Relaxed structures: Mo3Se3I

One point defect at a time was put into Mo3Se3I: Mo vacancy; Se-on-I antisite. The perfect cell has 28 atoms. Its lattice was held, and the atoms relaxed.

A neutral Mo vacancy in Mo3Se3I (R-3), 28-atom cell, relaxed in r2SCAN:
27
Lattice="5.1025 -2.946 7.2223 -5.1025 -2.946 7.2223 0 -5.8919 -7.2223" pbc="T T T"
I 0.05 -5.979 -5.225
Mo -0.907 -7.171 -2.882
Mo 1.573 -5.977 -2.894
Se -1.692 -8.364 -0.756
Se 2.965 -6.148 -0.77
Mo 0.669 -7.265 -0.744
Mo -1.553 -5.763 -0.737
Mo 0.865 -4.588 -0.749
Se -1.294 -3.267 -0.74
I -0.01 -5.914 1.608
Se 3.403 -5.376 2.844
Se -1.236 -9.088 2.91
Se -2.112 -3.145 2.867
Se 2.247 -8.575 4.337
Se -3.629 -6.455 4.327
Se 1.257 -2.676 4.349
I -0.022 -5.897 5.625
Se 1.272 -8.562 7.932
Mo -0.898 -7.229 7.966
Mo 1.575 -5.988 7.959
Se -2.976 -5.693 7.987
Mo -0.653 -4.533 7.986
Se 1.726 -3.422 8.006
Mo 0.684 -7.256 10.103
Mo -1.556 -5.787 10.126
Mo 0.923 -4.562 10.14
I -0.003 -5.872 12.446

A neutral Mo vacancy in Mo3Se3I (R-3), 28-atom cell, relaxed in PBEsol:
27
Lattice="4.9471 -2.8562 7.1703 -4.9471 -2.8562 7.1703 0 -5.7125 -7.1703" pbc="T T T"
I 0.057 -5.792 -5.177
Mo -0.929 -6.985 -2.896
Mo 1.568 -5.833 -2.89
Se -1.723 -8.138 -0.777
Se 2.928 -6.039 -0.766
Se -1.23 -3.084 -0.827
Mo 0.641 -7.111 -0.705
Mo -1.573 -5.562 -0.717
Mo 0.892 -4.423 -0.702
I -0.018 -5.736 1.583
Se 3.227 -5.229 2.833
Se -1.992 -3.124 2.812
Se -1.167 -8.728 2.853
Se 2.165 -8.186 4.281
Se -3.501 -6.239 4.318
Se 1.194 -2.686 4.369
I -0.036 -5.73 5.6
Se 1.215 -8.391 7.924
Mo -0.916 -7.022 7.888
Mo 1.586 -5.841 7.859
Mo -0.624 -4.335 7.905
Se -2.947 -5.438 7.977
Se 1.767 -3.307 7.953
Mo 0.658 -7.075 10.049
Mo -1.56 -5.567 10.093
Mo 0.964 -4.388 10.09
I 0.001 -5.672 12.343

A neutral Se-on-I antisite in Mo3Se3I (R-3), 28-atom cell, relaxed in r2SCAN:
{"group": "R3", "cell": {"a": 10.205, "c": 21.667}, "sites": [["I", "3a", 0, 0, 0.4068], ["I", "3a", 0, 0, 0.5923], ["I", "3a", 0, 0, 0.9073], ["Mo", "9b", 0.0126, 0.1593, 0.2992], ["Mo", "9b", 0.0129, 0.1583, 0.7991], ["Mo", "9b", 0.1558, 0.1435, 0.1985], ["Mo", "9b", 0.1592, 0.1458, 0.7001], ["Se", "3a", 0, 0, 0.1043], ["Se", "9b", 0.0251, 0.3911, 0.3682], ["Se", "9b", 0.0275, 0.3895, 0.8683], ["Se", "9b", 0.0562, 0.6953, 0.4643], ["Se", "9b", 0.0567, 0.6938, 0.9654]]}

A neutral Se-on-I antisite in Mo3Se3I (R-3), 28-atom cell, relaxed in PBEsol:
{"group": "R3", "cell": {"a": 9.894, "c": 21.511}, "sites": [["I", "3a", 0, 0, 0.4068], ["I", "3a", 0, 0, 0.5928], ["I", "3a", 0, 0, 0.9065], ["Mo", "9b", 0.0173, 0.1667, 0.3014], ["Mo", "9b", 0.0176, 0.1659, 0.8005], ["Mo", "9b", 0.1637, 0.1463, 0.1976], ["Mo", "9b", 0.1672, 0.1485, 0.6982], ["Se", "3a", 0, 0, 0.1036], ["Se", "9b", 0.0147, 0.3889, 0.3703], ["Se", "9b", 0.0171, 0.387, 0.8705], ["Se", "9b", 0.0529, 0.7022, 0.4621], ["Se", "9b", 0.0543, 0.7022, 0.9628]]}
